Relaxed structures from a DFT study of Ta on Mo's site in Mo (Im-3m)

They can include metastable forms and reference structures, such as a clean host or a free molecule. Learned potentials proposed many of the starting structures, and made any amorphous part.

A periodic cell (Mo215Ta), relaxed in r2SCAN:
216
Lattice="-9.4532 9.4532 9.4532 9.4532 -9.4532 9.4532 9.4532 9.4532 -9.4532" pbc="T T T"
Mo 7.865 7.865 -7.865
Mo 6.302 6.302 -6.302
Mo 9.453 6.298 -6.298
Mo 6.298 9.453 -6.298
Mo 4.727 4.727 -4.727
Mo 7.878 4.727 -4.727
Mo 11.029 4.727 -4.727
Mo 4.727 7.878 -4.727
Mo 7.878 7.878 -4.722
Mo 4.727 11.029 -4.727
Mo 3.151 3.151 -3.151
Mo 6.302 3.151 -3.151
Mo 9.453 3.151 -3.151
Mo 12.604 3.151 -3.151
Mo 3.151 6.302 -3.151
Mo 6.302 6.302 -3.151
Mo 3.151 9.453 -3.151
Mo 3.151 12.604 -3.151
Mo 9.453 6.302 -3.15
Mo 6.302 9.453 -3.15
Mo 1.588 1.588 -1.588
Mo 4.732 1.576 -1.576
Mo 7.879 1.576 -1.576
Mo 11.027 1.576 -1.576
Mo 14.175 1.576 -1.576
Mo 1.576 4.732 -1.576
Mo 4.727 4.727 -1.575
Mo 7.878 4.727 -1.575
Mo 11.029 4.727 -1.575
Mo 1.576 7.879 -1.576
Mo 4.727 7.878 -1.575
Mo 7.877 7.877 -1.574
Mo 1.576 11.027 -1.576
Mo 4.727 11.029 -1.575
Mo 1.576 14.175 -1.576
Ta 0 0 0
Mo 3.155 0 0
Mo 6.305 0 0
Mo 9.453 0 0
Mo 12.602 0 0
Mo 15.751 0 0
Mo 0 3.155 0
Mo 3.156 3.156 0
Mo 6.304 3.151 0
Mo 9.453 3.151 0
Mo 12.603 3.151 0
Mo 0 6.305 0
Mo 3.151 6.304 0
Mo 6.302 6.302 0
Mo 9.453 6.302 0
Mo 0 9.453 0
Mo 3.151 9.453 0
Mo 6.302 9.453 0
Mo 0 12.602 0
Mo 3.151 12.603 0
Mo 0 15.751 0
Mo 1.588 -1.588 1.588
Mo 4.732 -1.576 1.576
Mo 7.879 -1.576 1.576
Mo 11.027 -1.576 1.576
Mo 14.175 -1.576 1.576
Mo -1.588 1.588 1.588
Mo 1.588 1.588 1.588
Mo 4.732 1.576 1.576
Mo 7.879 1.576 1.576
Mo 11.027 1.576 1.576
Mo 14.175 1.576 1.576
Mo -1.576 4.732 1.576
Mo 1.576 4.732 1.576
Mo 4.727 4.727 1.575
Mo 7.878 4.727 1.575
Mo 11.029 4.727 1.575
Mo -1.576 7.879 1.576
Mo 1.576 7.879 1.576
Mo 4.727 7.878 1.575
Mo 7.877 7.877 1.574
Mo -1.576 11.027 1.576
Mo 1.576 11.027 1.576
Mo 4.727 11.029 1.575
Mo -1.576 14.175 1.576
Mo 1.576 14.175 1.576
Mo 9.453 6.302 3.15
Mo 6.302 9.453 3.15
Mo 3.151 -3.151 3.151
Mo 6.302 -3.151 3.151
Mo 9.453 -3.151 3.151
Mo 12.604 -3.151 3.151
Mo 0 0 3.155
Mo 3.156 0 3.156
Mo 6.304 0 3.151
Mo 9.453 0 3.151
Mo 12.603 0 3.151
Mo -3.151 3.151 3.151
Mo 0 3.156 3.156
Mo 3.151 3.151 3.151
Mo 6.302 3.151 3.151
Mo 9.453 3.151 3.151
Mo 12.604 3.151 3.151
Mo -3.151 6.302 3.151
Mo 0 6.304 3.151
Mo 3.151 6.302 3.151
Mo 6.302 6.302 3.151
Mo -3.151 9.453 3.151
Mo 0 9.453 3.151
Mo 3.151 9.453 3.151
Mo -3.151 12.604 3.151
Mo 0 12.603 3.151
Mo 3.151 12.604 3.151
Mo 4.727 -4.727 4.727
Mo 7.878 -4.727 4.727
Mo 11.029 -4.727 4.727
Mo 1.576 -1.576 4.732
Mo 4.727 -1.575 4.727
Mo 7.878 -1.575 4.727
Mo 11.029 -1.575 4.727
Mo -1.576 1.576 4.732
Mo 1.576 1.576 4.732
Mo 4.727 1.575 4.727
Mo 7.878 1.575 4.727
Mo 11.029 1.575 4.727
Mo -4.727 4.727 4.727
Mo -1.575 4.727 4.727
Mo 1.575 4.727 4.727
Mo 4.727 4.727 4.727
Mo 7.878 4.727 4.727
Mo 11.029 4.727 4.727
Mo -4.727 7.878 4.727
Mo -1.575 7.878 4.727
Mo 1.575 7.878 4.727
Mo 4.727 7.878 4.727
Mo 7.878 7.878 4.722
Mo -4.727 11.029 4.727
Mo -1.575 11.029 4.727
Mo 1.575 11.029 4.727
Mo 4.727 11.029 4.727
Mo 6.302 -6.302 6.302
Mo 9.453 -6.298 6.298
Mo 3.151 -3.151 6.302
Mo 6.302 -3.151 6.302
Mo 9.453 -3.15 6.302
Mo 0 0 6.305
Mo 3.151 0 6.304
Mo 6.302 0 6.302
Mo 9.453 0 6.302
Mo 9.453 3.15 6.302
Mo -3.151 3.151 6.302
Mo 0 3.151 6.304
Mo 3.151 3.151 6.302
Mo 6.302 3.151 6.302
Mo -6.302 6.302 6.302
Mo -3.151 6.302 6.302
Mo 0 6.302 6.302
Mo 3.151 6.302 6.302
Mo 6.302 6.302 6.302
Mo 9.453 6.298 6.298
Mo -6.298 9.453 6.298
Mo -3.15 9.453 6.302
Mo 0 9.453 6.302
Mo 3.15 9.453 6.302
Mo 6.298 9.453 6.298
Mo 7.865 -7.865 7.865
Mo 4.727 -4.727 7.878
Mo 7.878 -4.722 7.878
Mo 1.576 -1.576 7.879
Mo 4.727 -1.575 7.878
Mo 7.877 -1.574 7.877
Mo -1.576 1.576 7.879
Mo 1.576 1.576 7.879
Mo 4.727 1.575 7.878
Mo 7.877 1.574 7.877
Mo -4.727 4.727 7.878
Mo -1.575 4.727 7.878
Mo 1.575 4.727 7.878
Mo 4.727 4.727 7.878
Mo 7.878 4.722 7.878
Mo -7.865 7.865 7.865
Mo -4.722 7.878 7.878
Mo -1.574 7.877 7.877
Mo 1.574 7.877 7.877
Mo 4.722 7.878 7.878
Mo 7.865 7.865 7.865
Mo 6.298 -6.298 9.453
Mo 3.151 -3.151 9.453
Mo 6.302 -3.15 9.453
Mo 0 0 9.453
Mo 3.151 0 9.453
Mo 6.302 0 9.453
Mo 6.302 3.15 9.453
Mo -3.151 3.151 9.453
Mo 0 3.151 9.453
Mo 3.151 3.151 9.453
Mo -6.298 6.298 9.453
Mo -3.15 6.302 9.453
Mo 0 6.302 9.453
Mo 3.15 6.302 9.453
Mo 6.298 6.298 9.453
Mo 4.727 -4.727 11.029
Mo 1.576 -1.576 11.027
Mo 4.727 -1.575 11.029
Mo -1.576 1.576 11.027
Mo 1.576 1.576 11.027
Mo 4.727 1.575 11.029
Mo -4.727 4.727 11.029
Mo -1.575 4.727 11.029
Mo 1.575 4.727 11.029
Mo 4.727 4.727 11.029
Mo 3.151 -3.151 12.604
Mo 0 0 12.602
Mo 3.151 0 12.603
Mo -3.151 3.151 12.604
Mo 0 3.151 12.603
Mo 3.151 3.151 12.604
Mo 1.576 -1.576 14.175
Mo -1.576 1.576 14.175
Mo 1.576 1.576 14.175
Mo 0 0 15.751
